Relaxed point defects in FeAsSe (P21/c)

Each is one defect in a periodic cell, named by the atoms that it adds and removes. Nearby atoms may have rearranged, and its site needn't be the most stable one. Unless it was free, the lattice is the bulk crystal's, which may come from another functional.

One interstitial Se atom (As24Fe24Se25, charge +3, atomic moments summing to 3 μB), relaxed in r2SCAN:
73
Lattice="1.2791 0 10.9375 8.2058 -5.8382 -5.47 8.2058 5.8382 -5.47" pbc="T T T"
Se 15.098 -0.758 -9.964
As 13.504 0.819 -8.879
Fe 13.245 0.017 -6.648
Se 15.429 0.754 -6.437
As 12.284 2.131 -6.165
As 10.039 -2.145 -4.806
As 10.036 3.743 -4.793
Se 6.86 -0.767 -4.504
Se 12.78 -0.769 -4.499
Fe 9.059 0.015 -4.354
Fe 14.962 -0.011 -4.288
Fe 6.221 -2.918 -3.886
Fe 12.113 -2.924 -3.897
Fe 6.23 2.942 -3.902
Fe 12.111 2.918 -3.902
Se 8.378 -3.715 -3.726
Se 8.399 2.192 -3.74
As 5.237 0.837 -3.488
As 11.129 0.838 -3.492
As 8.818 -0.989 -2.332
As 8.854 5.072 -2.081
As 14.758 -0.794 -2.038
Se 5.683 -2.155 -1.786
Se 11.612 -2.161 -1.785
Se 5.69 3.721 -1.791
Se 11.654 3.753 -1.811
Fe 7.859 -2.944 -1.611
Fe 7.855 2.985 -1.636
Se 6.958 0.915 -1.263
Fe 4.937 0.008 -1.224
Fe 10.881 0.03 -1.235
Fe 16.839 0.006 -1.143
Se 13.123 0.775 -0.95
As 9.959 -3.703 -0.669
As 4.033 2.132 -0.689
As 9.967 2.296 -0.724
Se 8.848 -0.002 -0.029
As 7.721 -2.28 0.721
As 13.655 -2.116 0.684
As 7.731 3.716 0.668
Se 4.575 -0.759 0.945
Fe 0.852 0.005 1.14
Fe 6.823 -0.012 1.23
Fe 12.747 0.005 1.215
Se 10.714 -0.883 1.278
Fe 9.833 -2.969 1.634
Fe 9.83 2.951 1.603
Se 6.042 -3.739 1.81
Se 11.999 -3.703 1.787
Se 6.085 2.171 1.782
Se 12.009 2.167 1.782
As 2.935 0.806 2.032
As 8.838 -5.059 2.079
As 8.882 0.98 2.314
As 6.564 -0.823 3.482
As 12.458 -0.821 3.48
Se 9.288 -2.18 3.74
Se 9.311 3.722 3.721
Fe 5.582 -2.904 3.897
Fe 11.46 -2.928 3.899
Fe 5.581 2.936 3.892
Fe 11.474 2.929 3.889
Fe 2.731 0.024 4.282
Fe 8.633 0 4.356
Se 4.912 0.782 4.495
Se 10.83 0.779 4.503
As 7.651 -3.729 4.795
As 7.654 2.155 4.801
As 5.414 -2.122 6.161
Se 2.262 -0.744 6.432
Fe 4.45 -0.004 6.65
As 4.18 -0.809 8.877
Se 2.591 0.771 9.961

One interstitial Se atom (As24Fe24Se25, charge +1, atomic moments summing to 3.1 μB), loosely relaxed in r2SCAN:
73
Lattice="1.2791 0 10.9375 8.2058 -5.8382 -5.47 8.2058 5.8382 -5.47" pbc="T T T"
Se 15.098 -0.754 -9.958
As 13.498 0.817 -8.844
As 11.217 -0.803 -7.468
Fe 13.274 0.013 -6.59
Se 15.432 0.759 -6.429
As 12.282 2.135 -6.143
As 10.04 -2.141 -4.822
As 10.044 3.731 -4.803
Se 6.861 -0.762 -4.499
Se 12.774 -0.769 -4.49
Fe 9.049 0.012 -4.36
Fe 14.941 -0.007 -4.307
Fe 6.219 -2.912 -3.884
Fe 12.112 -2.921 -3.891
Fe 6.219 2.942 -3.889
Fe 12.11 2.93 -3.892
Se 8.37 -3.712 -3.74
Se 8.387 2.182 -3.727
As 11.122 0.832 -3.456
As 8.886 -0.995 -2.319
As 8.881 5.073 -2.077
As 14.763 -0.786 -2.049
Se 11.613 -2.163 -1.774
Se 5.69 -2.145 -1.787
Se 5.705 3.729 -1.774
Se 11.652 3.744 -1.795
Fe 7.868 -2.956 -1.626
Fe 7.872 2.986 -1.619
Fe 10.917 0.019 -1.257
Fe 4.929 0.01 -1.245
Fe 16.842 0.006 -1.138
Se 6.939 0.954 -1.137
Se 13.124 0.763 -0.944
As 9.959 -3.724 -0.674
As 4.031 2.136 -0.686
As 9.988 2.254 -0.707
Se 8.841 -0.019 -0.033
As 7.699 -2.242 0.706
As 13.658 -2.12 0.683
As 7.733 3.74 0.675
Se 4.571 -0.746 0.945
Fe 0.85 0.003 1.132
Se 10.738 -0.92 1.157
Fe 12.761 0.006 1.239
Fe 6.781 0.007 1.258
Fe 9.819 -2.971 1.62
Fe 9.823 2.958 1.615
Se 6.038 -3.731 1.795
Se 11.985 -3.714 1.768
Se 6.082 2.18 1.776
Se 12.004 2.16 1.782
As 2.929 0.799 2.046
As 8.811 -5.06 2.073
As 8.824 0.979 2.293
As 6.571 -0.814 3.453
Se 9.303 -2.168 3.726
Se 9.32 3.718 3.731
Fe 5.581 -2.915 3.89
Fe 11.472 -2.928 3.884
Fe 5.581 2.934 3.89
Fe 11.473 2.925 3.878
Fe 2.749 0.021 4.306
Fe 8.644 0.003 4.359
Se 4.916 0.782 4.486
Se 10.829 0.777 4.497
As 7.648 -3.72 4.799
As 7.655 2.151 4.815
As 5.41 -2.119 6.14
Se 2.259 -0.749 6.426
Fe 4.417 0 6.586
As 6.472 0.817 7.464
As 4.192 -0.803 8.838
Se 2.593 0.766 9.952

One interstitial Se atom (As24Fe24Se25, charge +5, atomic moments summing to 1.1 μB), loosely relaxed in r2SCAN:
73
Lattice="1.2791 0 10.9375 8.2058 -5.8382 -5.47 8.2058 5.8382 -5.47" pbc="T T T"
Se 15.09 -0.75 -9.967
As 13.479 0.794 -8.879
Fe 13.26 0 -6.638
Se 15.425 0.768 -6.447
As 12.299 2.103 -6.189
As 10.004 -2.126 -4.791
As 10.026 3.737 -4.788
Se 12.777 -0.772 -4.523
Se 6.869 -0.795 -4.442
Fe 9.07 -0.008 -4.306
Fe 14.945 -0.006 -4.327
Fe 12.12 2.925 -3.962
Fe 6.203 -2.944 -3.883
Fe 12.088 -2.927 -3.937
Fe 6.234 2.935 -3.87
Se 8.383 -3.69 -3.704
Se 8.4 2.171 -3.739
As 5.266 0.831 -3.475
As 11.16 0.816 -3.52
As 8.748 -0.867 -2.146
As 14.741 -0.789 -2.065
As 8.835 5.067 -2.069
Se 5.682 -2.175 -1.783
Se 11.601 -2.175 -1.822
Se 5.701 3.704 -1.776
Fe 7.868 -2.918 -1.58
Fe 7.875 2.956 -1.644
Fe 10.872 0.031 -1.263
Fe 4.947 -0.005 -1.244
Fe 16.832 0.001 -1.174
Se 7.053 0.807 -1.181
Se 13.121 0.759 -0.961
As 10.064 2.347 -0.977
As 9.951 -3.731 -0.717
As 4.061 2.11 -0.721
Se 9.091 0.517 0.508
As 7.658 3.756 0.616
As 7.73 -2.207 0.695
As 13.659 -2.143 0.696
Se 4.61 -0.75 0.918
Se 10.796 -1.082 0.982
Fe 0.865 0.003 1.164
Fe 6.866 -0.002 1.176
Fe 12.702 -0.032 1.208
Fe 9.721 2.843 1.47
Fe 9.824 -2.983 1.585
Se 6.041 2.188 1.717
Se 6.077 -3.7 1.769
Se 12.006 -3.743 1.799
Se 11.972 2.119 1.771
As 8.808 -5.076 2.043
As 2.947 0.812 1.995
As 8.411 1.144 2.656
As 6.593 -0.831 3.467
As 12.468 -0.826 3.465
Se 3.514 -2.023 3.586
Se 9.315 -2.17 3.729
Se 9.329 3.73 3.725
Fe 5.616 -2.928 3.918
Fe 11.482 -2.938 3.901
Fe 5.582 2.938 3.901
Fe 11.479 2.901 3.907
Fe 2.73 0.029 4.247
Fe 8.657 -0.041 4.447
Se 10.825 0.736 4.511
Se 4.926 0.776 4.493
As 7.69 -3.737 4.79
As 7.618 2.213 4.888
As 5.406 -2.16 6.176
Se 2.252 -0.762 6.386
Fe 4.47 -0.044 6.669
As 4.159 -0.845 8.89
Se 2.588 0.759 9.962

One interstitial Se atom (As24Fe24Se25, charge -1, atomic moments summing to 1 μB), loosely relaxed in r2SCAN:
73
Lattice="1.2791 0 10.9375 8.2058 -5.8382 -5.47 8.2058 5.8382 -5.47" pbc="T T T"
Se 15.114 -0.754 -9.952
As 13.519 0.819 -8.842
As 11.228 -0.803 -7.468
Fe 13.295 0.009 -6.583
Se 15.439 0.767 -6.426
As 12.283 2.125 -6.146
As 10.036 -2.129 -4.825
As 10.043 3.726 -4.805
Se 6.853 -0.761 -4.505
Se 12.776 -0.77 -4.501
Fe 9.024 0.017 -4.384
Fe 14.944 -0.006 -4.306
Fe 6.228 -2.91 -3.878
Fe 12.105 -2.919 -3.898
Fe 6.224 2.938 -3.887
Fe 12.103 2.922 -3.904
Se 8.376 -3.706 -3.738
Se 8.383 2.176 -3.722
As 5.194 0.819 -3.46
As 11.112 0.822 -3.477
As 8.893 -0.962 -2.324
As 8.882 5.065 -2.072
As 14.743 -0.769 -2.037
Se 5.692 -2.142 -1.783
Se 11.613 -2.144 -1.789
Se 5.716 3.721 -1.769
Se 11.649 3.738 -1.8
Fe 7.872 -2.942 -1.629
Fe 7.875 2.976 -1.612
Fe 10.91 -0.002 -1.359
Fe 4.913 0.01 -1.241
Fe 16.837 0.005 -1.141
Se 6.955 0.92 -1.098
Se 13.079 0.745 -0.919
As 9.959 -3.709 -0.676
As 4.027 2.132 -0.684
As 9.991 2.212 -0.721
Se 8.917 -0.031 -0.04
As 7.705 -2.185 0.696
As 13.673 -2.099 0.694
As 7.731 3.726 0.68
Se 4.56 -0.75 0.94
Se 10.781 -0.905 1.138
Fe 0.86 0.002 1.135
Fe 6.711 0.022 1.277
Fe 12.832 0.016 1.301
Fe 9.82 -2.964 1.613
Fe 9.823 2.944 1.613
Se 6.044 -3.721 1.796
Se 11.984 -3.706 1.773
Se 12.015 2.142 1.793
Se 6.065 2.171 1.787
As 2.931 0.798 2.046
As 8.81 -5.052 2.07
As 8.797 0.955 2.269
As 6.554 -0.805 3.443
Se 9.296 -2.166 3.716
Se 9.315 3.714 3.725
Fe 5.578 -2.915 3.899
Fe 11.468 -2.925 3.891
Fe 5.577 2.941 3.902
Fe 11.469 2.924 3.88
Fe 2.746 0.022 4.307
Fe 8.64 0.006 4.358
Se 4.911 0.788 4.502
Se 10.822 0.775 4.487
As 7.636 -3.721 4.803
As 7.65 2.148 4.813
As 5.41 -2.123 6.146
Se 2.258 -0.757 6.424
Fe 4.413 0.002 6.597
As 4.186 -0.807 8.845
Se 2.587 0.767 9.953

Fe in place of one As atom (As23Fe25Se24, charge +1, atomic moments summing to 3.9 μB), loosely relaxed in r2SCAN:
72
Lattice="1.2791 0 10.9375 8.2058 -5.8382 -5.47 8.2058 5.8382 -5.47" pbc="T T T"
Se 15.078 -0.763 -9.969
As 13.438 0.791 -8.888
Fe 13.264 0.012 -6.635
Se 15.434 0.768 -6.43
As 12.293 2.122 -6.161
As 10.036 3.736 -4.787
Fe 10.105 -2.188 -4.739
Se 6.805 -0.77 -4.514
Se 12.752 -0.778 -4.526
Fe 8.971 0.022 -4.357
Fe 14.942 -0.011 -4.306
Fe 12.143 -2.954 -3.923
Fe 6.167 -2.931 -3.909
Fe 6.188 2.912 -3.906
Fe 12.093 2.909 -3.908
Se 8.388 -3.646 -3.716
Se 8.39 2.215 -3.661
As 5.206 0.797 -3.416
As 11.132 0.799 -3.442
As 8.834 -0.809 -2.065
As 14.758 -0.791 -2.051
As 8.875 5.057 -2.042
Se 5.708 -2.152 -1.775
Se 11.59 -2.166 -1.819
Se 5.727 3.692 -1.764
Se 11.616 3.686 -1.774
Fe 7.892 -2.916 -1.552
Fe 7.907 2.932 -1.548
Fe 5.048 0.011 -1.159
Fe 10.923 0.003 -1.205
Fe 16.843 0.011 -1.164
Se 7.228 0.764 -0.955
Se 13.119 0.762 -0.966
As 9.98 -3.731 -0.695
As 4.094 2.119 -0.683
As 9.983 2.121 -0.68
As 7.702 -2.123 0.697
As 13.594 -2.123 0.679
As 7.712 3.721 0.698
Se 4.572 -0.774 0.967
Se 10.461 -0.767 0.953
Fe 0.844 -0.009 1.169
Fe 6.753 -0.024 1.166
Fe 12.638 -0.012 1.161
Fe 9.782 -2.928 1.56
Fe 9.792 2.914 1.568
Se 11.967 -3.696 1.748
Se 6.067 -3.695 1.766
Se 6.104 2.135 1.767
Se 11.965 2.148 1.757
As 8.818 -5.046 2.049
As 2.925 0.778 2.056
As 8.828 0.783 2.056
As 6.579 -0.803 3.423
As 12.484 -0.789 3.429
Se 9.307 3.688 3.701
Se 9.367 -2.155 3.762
Fe 5.59 -2.92 3.891
Fe 11.561 -2.927 3.896
Fe 5.597 2.916 3.901
Fe 11.489 2.924 3.9
Fe 2.752 0.002 4.315
Fe 8.653 0.011 4.33
Se 4.926 0.755 4.501
Se 10.812 0.779 4.471
As 7.671 -3.718 4.787
As 7.674 2.119 4.786
As 5.38 -2.123 6.142
Se 2.25 -0.772 6.43
Fe 4.419 -0.011 6.612
As 4.248 -0.792 8.875
Se 2.618 0.757 9.976

Fe in place of one As atom (As23Fe25Se24, charge +3), loosely relaxed in r2SCAN:
72
Lattice="1.2791 0 10.9375 8.2058 -5.8382 -5.47 8.2058 5.8382 -5.47" pbc="T T T"
Se 15.079 -0.766 -9.965
As 13.445 0.804 -8.897
Fe 13.258 0.008 -6.622
Se 15.437 0.766 -6.455
As 12.285 2.132 -6.156
Fe 10.033 -2.291 -4.796
As 10.024 3.704 -4.792
Se 6.874 -0.773 -4.518
Se 12.76 -0.75 -4.521
Fe 9.192 -0.24 -4.402
Fe 14.931 0.001 -4.333
Fe 6.241 -2.905 -3.889
Fe 11.979 -2.871 -3.91
Fe 6.217 2.909 -3.876
Fe 12.097 2.918 -3.878
Se 8.443 -3.628 -3.74
Se 8.389 2.146 -3.701
As 5.237 0.803 -3.401
As 11.154 0.798 -3.391
As 14.767 -0.794 -2.064
As 8.865 5.04 -2.064
As 8.897 -0.833 -2.046
Se 5.731 -2.15 -1.769
Se 5.721 3.691 -1.759
Se 11.615 3.687 -1.752
Se 11.611 -2.143 -1.744
Fe 7.903 -2.922 -1.59
Fe 7.884 2.905 -1.596
Fe 5.051 0.003 -1.145
Fe 10.95 0.002 -1.14
Fe 16.851 0.003 -1.144
Se 7.228 0.761 -0.992
Se 13.124 0.772 -0.975
As 9.962 -3.72 -0.666
As 4.06 2.131 -0.678
As 9.966 2.127 -0.667
As 7.722 -2.123 0.683
As 13.62 -2.112 0.689
As 7.71 3.72 0.672
Se 4.562 -0.763 0.971
Se 10.463 -0.758 0.988
Fe 0.841 -0.008 1.137
Fe 6.731 0.004 1.132
Fe 12.636 0.011 1.143
Fe 9.809 -2.907 1.617
Fe 9.798 2.925 1.596
Se 6.074 -3.682 1.758
Se 11.969 -3.681 1.768
Se 6.049 2.156 1.75
Se 11.97 2.166 1.752
As 8.809 0.808 2.046
As 8.818 -5.038 2.064
As 2.895 0.764 2.072
As 6.553 -0.79 3.398
As 12.474 -0.772 3.417
Se 9.309 -2.143 3.739
Se 9.298 3.691 3.707
Fe 5.58 -2.92 3.874
Fe 5.568 2.922 3.862
Fe 11.471 2.913 3.881
Fe 11.485 -2.887 3.956
Fe 2.749 0.001 4.332
Fe 8.639 -0.001 4.322
Se 4.915 0.774 4.49
Se 10.793 0.778 4.463
As 7.653 -3.715 4.789
As 7.662 2.122 4.796
As 5.414 -2.114 6.138
Se 2.254 -0.761 6.447
Fe 4.434 0.007 6.615
As 4.253 -0.8 8.866
Se 2.609 0.747 9.956

Fe in place of one As atom (As23Fe25Se24, charge -1, atomic moments summing to 4 μB), loosely relaxed in r2SCAN:
72
Lattice="1.2791 0 10.9375 8.2058 -5.8382 -5.47 8.2058 5.8382 -5.47" pbc="T T T"
Se 15.088 -0.747 -9.967
As 13.438 0.807 -8.874
Fe 13.262 0.017 -6.615
Se 15.432 0.78 -6.445
As 12.28 2.137 -6.147
Fe 10.092 -2.236 -4.829
As 10.036 3.728 -4.802
Se 6.855 -0.752 -4.503
Se 12.763 -0.768 -4.507
Fe 14.952 0.011 -4.326
Fe 9.01 0.051 -4.326
Fe 6.196 -2.911 -3.879
Fe 12.175 -2.939 -3.901
Fe 6.207 2.944 -3.873
Fe 12.111 2.928 -3.889
Se 8.403 -3.631 -3.72
Se 8.378 2.204 -3.696
As 5.225 0.816 -3.41
As 11.124 0.79 -3.426
As 8.886 -0.811 -2.09
As 14.777 -0.786 -2.069
As 8.875 5.062 -2.067
Se 11.611 -2.153 -1.813
Se 5.723 -2.142 -1.763
Se 5.725 3.709 -1.758
Se 11.624 3.694 -1.77
Fe 7.882 -2.914 -1.58
Fe 7.891 2.941 -1.576
Fe 5.056 0.011 -1.154
Fe 10.95 0.01 -1.161
Fe 16.856 0.015 -1.155
Se 7.232 0.777 -0.987
Se 13.123 0.772 -0.979
As 9.97 -3.706 -0.685
As 4.067 2.145 -0.667
As 9.972 2.131 -0.677
As 7.729 -2.118 0.678
As 13.621 -2.109 0.66
As 7.733 3.729 0.68
Se 4.584 -0.761 0.967
Se 10.474 -0.762 0.96
Fe 0.852 0.005 1.142
Fe 6.756 0.002 1.132
Fe 12.644 0.011 1.141
Fe 9.803 -2.913 1.563
Fe 9.812 2.933 1.587
Se 11.979 -3.685 1.722
Se 6.074 -3.681 1.755
Se 6.117 2.154 1.772
Se 11.975 2.159 1.754
As 8.824 -5.024 2.058
As 2.926 0.8 2.055
As 8.83 0.8 2.054
As 6.577 -0.793 3.395
As 12.475 -0.785 3.415
Se 9.318 3.701 3.703
Fe 11.543 -2.931 3.829
Se 9.381 -2.149 3.766
Fe 5.587 -2.916 3.871
Fe 5.615 2.924 3.896
Fe 11.486 2.929 3.872
Fe 2.754 0.008 4.314
Fe 8.642 0.016 4.31
Se 4.93 0.775 4.487
Se 10.814 0.78 4.486
As 7.666 -3.703 4.799
As 7.671 2.135 4.801
As 5.414 -2.118 6.132
Se 2.268 -0.756 6.434
Fe 4.44 0 6.599
As 4.263 -0.79 8.861
Se 2.621 0.769 9.955

Fe in place of one As atom (As23Fe25Se24, charge -2, atomic moments summing to 5 μB), loosely relaxed in r2SCAN:
72
Lattice="1.2791 0 10.9375 8.2058 -5.8382 -5.47 8.2058 5.8382 -5.47" pbc="T T T"
Se 15.088 -0.748 -9.967
As 13.437 0.806 -8.876
Fe 13.259 0.012 -6.62
Se 15.43 0.778 -6.443
As 12.282 2.134 -6.145
Fe 10.053 -2.168 -4.818
As 10.035 3.729 -4.799
Se 6.895 -0.755 -4.495
Se 12.756 -0.771 -4.507
Fe 14.955 0.011 -4.324
Fe 9.038 0.069 -4.313
Fe 6.198 -2.911 -3.876
Fe 12.177 -2.938 -3.896
Fe 6.201 2.949 -3.876
Fe 12.116 2.932 -3.888
Se 8.403 -3.647 -3.721
Se 8.371 2.194 -3.7
As 5.232 0.811 -3.416
As 11.127 0.8 -3.42
As 8.898 -0.819 -2.118
As 14.777 -0.79 -2.069
As 8.873 5.058 -2.07
Se 11.608 -2.156 -1.817
Se 5.725 -2.138 -1.762
Se 5.721 3.703 -1.76
Se 11.627 3.695 -1.769
Fe 7.879 -2.919 -1.582
Fe 7.891 2.944 -1.578
Fe 5.054 0.017 -1.152
Fe 10.951 0.009 -1.164
Fe 16.855 0.012 -1.155
Se 7.234 0.775 -0.983
Se 13.125 0.77 -0.974
As 9.968 -3.707 -0.686
As 4.049 2.15 -0.658
As 9.969 2.128 -0.681
As 7.73 -2.114 0.672
As 13.618 -2.114 0.66
As 7.729 3.725 0.677
Se 4.581 -0.758 0.968
Se 10.472 -0.768 0.958
Fe 0.853 0 1.142
Fe 6.751 0.003 1.135
Fe 12.642 0.006 1.142
Fe 9.795 -2.917 1.554
Fe 9.811 2.931 1.582
Se 11.973 -3.686 1.726
Se 6.076 -3.679 1.756
Se 6.107 2.155 1.771
Se 11.975 2.156 1.753
As 8.822 -5.025 2.056
As 2.924 0.814 2.052
As 8.826 0.797 2.055
As 6.584 -0.793 3.399
As 12.47 -0.789 3.415
Se 9.321 3.695 3.703
Fe 11.54 -2.935 3.822
Se 9.382 -2.152 3.761
Fe 5.59 -2.917 3.875
Fe 5.613 2.922 3.9
Fe 11.492 2.927 3.871
Fe 2.751 0.009 4.31
Fe 8.648 0.013 4.31
Se 4.928 0.774 4.485
Se 10.823 0.771 4.498
As 7.672 -3.7 4.799
As 7.668 2.13 4.798
As 5.422 -2.115 6.135
Se 2.269 -0.757 6.432
Fe 4.44 0.002 6.598
As 4.262 -0.786 8.863
Se 2.619 0.778 9.958

Fe in place of one Se atom (As24Fe25Se23, charge +2, atomic moments summing to 4.1 μB), loosely relaxed in r2SCAN:
72
Lattice="1.2791 0 10.9375 8.2058 -5.8382 -5.47 8.2058 5.8382 -5.47" pbc="T T T"
Se 15.1 -0.776 -10.034
As 13.575 0.826 -8.879
Fe 13.149 0.002 -6.727
Fe 15.612 0.694 -6.327
As 12.272 2.128 -6.154
As 10.051 -2.112 -4.782
As 10.049 3.703 -4.787
Se 6.886 -0.753 -4.509
Se 12.842 -0.743 -4.497
Fe 9.072 -0.001 -4.299
Fe 15.021 -0.023 -4.098
Fe 6.248 -2.917 -3.887
Fe 12.125 -2.915 -3.896
Fe 6.211 2.92 -3.921
Fe 12.119 2.914 -3.906
Se 8.405 -3.685 -3.736
Se 8.387 2.155 -3.707
As 5.265 0.806 -3.413
As 11.163 0.799 -3.437
As 8.843 5.014 -2.078
As 8.895 -0.744 -2.039
As 14.67 -0.864 -1.938
Se 11.601 -2.157 -1.788
Se 5.689 -2.136 -1.783
Se 5.702 3.7 -1.791
Se 11.618 3.683 -1.782
Fe 7.849 -2.885 -1.65
Fe 7.894 2.94 -1.557
Fe 16.749 -0.005 -1.309
Fe 5.047 0.016 -1.16
Fe 10.947 0.007 -1.163
Se 7.223 0.772 -0.957
Se 13.109 0.781 -0.92
As 9.898 -3.74 -0.717
As 4.081 2.119 -0.689
As 9.992 2.124 -0.689
As 7.689 -2.113 0.678
As 13.606 -2.135 0.702
As 7.729 3.73 0.721
Se 4.582 -0.768 0.96
Se 10.485 -0.751 0.971
Fe 0.892 -0.012 1.189
Fe 6.741 0.003 1.154
Fe 12.692 0 1.241
Fe 9.789 -2.906 1.522
Fe 9.809 2.909 1.558
Se 6.088 -3.685 1.782
Se 11.968 -3.686 1.763
Se 6.074 2.147 1.772
Se 11.991 2.156 1.79
As 8.883 -5.005 1.905
As 2.975 0.821 2.034
As 8.828 0.802 2.032
As 6.537 -0.8 3.413
As 12.362 -0.839 3.453
Se 9.291 -2.155 3.681
Se 9.292 3.671 3.667
Fe 5.581 -2.906 3.911
Fe 11.463 -2.926 3.909
Fe 5.543 2.906 3.898
Fe 11.471 2.932 3.903
Fe 2.7 -0.001 4.263
Fe 8.609 0.008 4.284
Se 4.905 0.749 4.502
Se 10.785 0.778 4.502
As 7.66 -3.707 4.754
As 7.642 2.113 4.767
As 5.428 -2.119 6.17
Se 2.304 -0.787 6.421
Fe 4.469 -0.006 6.66
As 4.242 -0.794 8.901
Se 2.577 0.749 9.932

Fe in place of one Se atom (As24Fe25Se23, charge -2, atomic moments summing to 4.1 μB), loosely relaxed in r2SCAN:
72
Lattice="1.2791 0 10.9375 8.2058 -5.8382 -5.47 8.2058 5.8382 -5.47" pbc="T T T"
Se 15.107 -0.776 -10.001
As 13.534 0.807 -8.839
Fe 13.194 -0.002 -6.681
Fe 15.448 0.693 -6.44
As 12.286 2.116 -6.152
As 10.038 -2.119 -4.797
As 10.036 3.723 -4.798
Se 6.888 -0.758 -4.5
Se 12.799 -0.75 -4.513
Fe 9.054 0.006 -4.329
Fe 14.979 0.001 -4.218
Fe 6.22 -2.914 -3.9
Fe 12.108 -2.922 -3.891
Fe 6.217 2.92 -3.899
Fe 12.116 2.917 -3.906
Se 8.389 -3.69 -3.695
Se 8.389 2.154 -3.707
As 5.255 0.804 -3.404
As 11.14 0.79 -3.428
As 8.89 -0.777 -2.07
As 8.83 5.052 -2.07
As 14.738 -0.822 -2.003
Se 11.603 -2.154 -1.777
Se 5.72 -2.142 -1.768
Se 5.709 3.701 -1.779
Se 11.615 3.694 -1.787
Fe 7.889 -2.871 -1.6
Fe 7.89 2.918 -1.58
Fe 10.946 0.01 -1.181
Fe 16.836 -0.003 -1.193
Fe 5.061 0.012 -1.144
Se 7.229 0.774 -0.967
Se 13.118 0.772 -0.943
As 9.894 -3.751 -0.683
As 4.067 2.121 -0.678
As 9.98 2.124 -0.692
As 7.728 -2.134 0.675
As 13.622 -2.127 0.682
As 7.733 3.753 0.68
Se 4.577 -0.769 0.967
Se 10.488 -0.763 0.958
Fe 0.853 -0.008 1.133
Fe 6.746 0.002 1.158
Fe 12.668 0.001 1.194
Fe 9.815 -2.922 1.575
Fe 9.804 2.912 1.567
Se 6.087 -3.693 1.766
Se 11.98 -3.698 1.769
Se 6.07 2.157 1.771
Se 11.981 2.155 1.779
As 8.859 -5.042 1.991
As 2.919 0.802 2.047
As 8.829 0.797 2.048
As 6.547 -0.785 3.417
As 12.405 -0.821 3.424
Se 9.304 -2.153 3.692
Se 9.313 3.684 3.684
Fe 5.581 -2.908 3.9
Fe 11.464 -2.922 3.884
Fe 5.567 2.918 3.894
Fe 11.482 2.922 3.893
Fe 2.71 -0.002 4.249
Fe 8.631 0.005 4.308
Se 4.893 0.756 4.514
Se 10.801 0.776 4.495
As 7.664 -3.72 4.774
As 7.65 2.121 4.785
As 5.417 -2.114 6.155
Se 2.3 -0.771 6.413
Fe 4.483 -0.006 6.68
As 4.262 -0.795 8.893
Se 2.599 0.76 9.956

Fe in place of one Se atom (As24Fe25Se23, charge -4), loosely relaxed in r2SCAN:
72
Lattice="1.2791 0 10.9375 8.2058 -5.8382 -5.47 8.2058 5.8382 -5.47" pbc="T T T"
Se 15.092 -0.781 -9.99
As 13.422 0.8 -8.901
Fe 15.397 0.868 -7.611
Fe 13.23 -0.003 -6.709
As 12.297 2.119 -6.172
As 10.092 -2.081 -4.816
As 10.034 3.732 -4.766
Se 12.825 -0.744 -4.555
Se 6.882 -0.773 -4.516
Fe 9.073 0.001 -4.305
Fe 14.988 -0.027 -4.209
Fe 6.181 -2.929 -3.931
Fe 12.107 -2.93 -3.903
Fe 6.212 2.901 -3.903
Fe 12.118 2.911 -3.909
Se 8.374 -3.648 -3.737
Se 8.391 2.151 -3.682
As 5.232 0.788 -3.419
As 11.154 0.783 -3.432
As 14.769 -0.802 -2.06
As 8.888 -0.792 -2.046
As 8.743 5.11 -1.883
Se 5.729 -2.151 -1.776
Se 11.61 -2.166 -1.775
Se 5.732 3.701 -1.773
Se 11.614 3.685 -1.787
Fe 7.92 -2.901 -1.55
Fe 7.897 2.902 -1.55
Fe 5.04 0.004 -1.171
Fe 10.952 0.002 -1.171
Fe 16.838 0.006 -1.205
Se 7.218 0.765 -0.957
Se 13.116 0.763 -0.975
As 9.891 -3.772 -0.664
As 4.072 2.122 -0.686
As 9.969 2.108 -0.687
As 7.737 -2.132 0.676
As 13.622 -2.129 0.67
As 7.731 3.74 0.689
Se 4.572 -0.766 0.96
Se 10.475 -0.774 0.956
Fe 0.855 0.028 1.174
Fe 6.748 -0.008 1.171
Fe 12.638 -0.012 1.156
Fe 9.807 -2.929 1.576
Fe 9.8 2.909 1.569
Se 6.085 -3.718 1.741
Se 11.967 -3.691 1.761
Se 6.07 2.146 1.771
Se 11.958 2.148 1.768
As 8.823 -5.046 1.992
As 8.817 0.794 2.047
As 2.898 0.794 2.072
As 6.564 -0.803 3.406
As 12.459 -0.807 3.406
Se 9.312 -2.152 3.691
Se 9.317 3.695 3.692
Fe 5.575 -2.918 3.876
Fe 11.484 -2.912 3.89
Fe 5.581 2.918 3.895
Fe 11.483 2.928 3.896
Fe 2.757 -0.012 4.32
Fe 8.631 0.005 4.289
Se 4.913 0.762 4.495
Se 10.81 0.774 4.501
As 7.647 -3.732 4.753
As 7.657 2.121 4.782
As 5.406 -2.124 6.129
Se 2.283 -0.785 6.435
Fe 4.44 -0.01 6.62
As 4.258 -0.795 8.882
Se 2.597 0.758 9.977
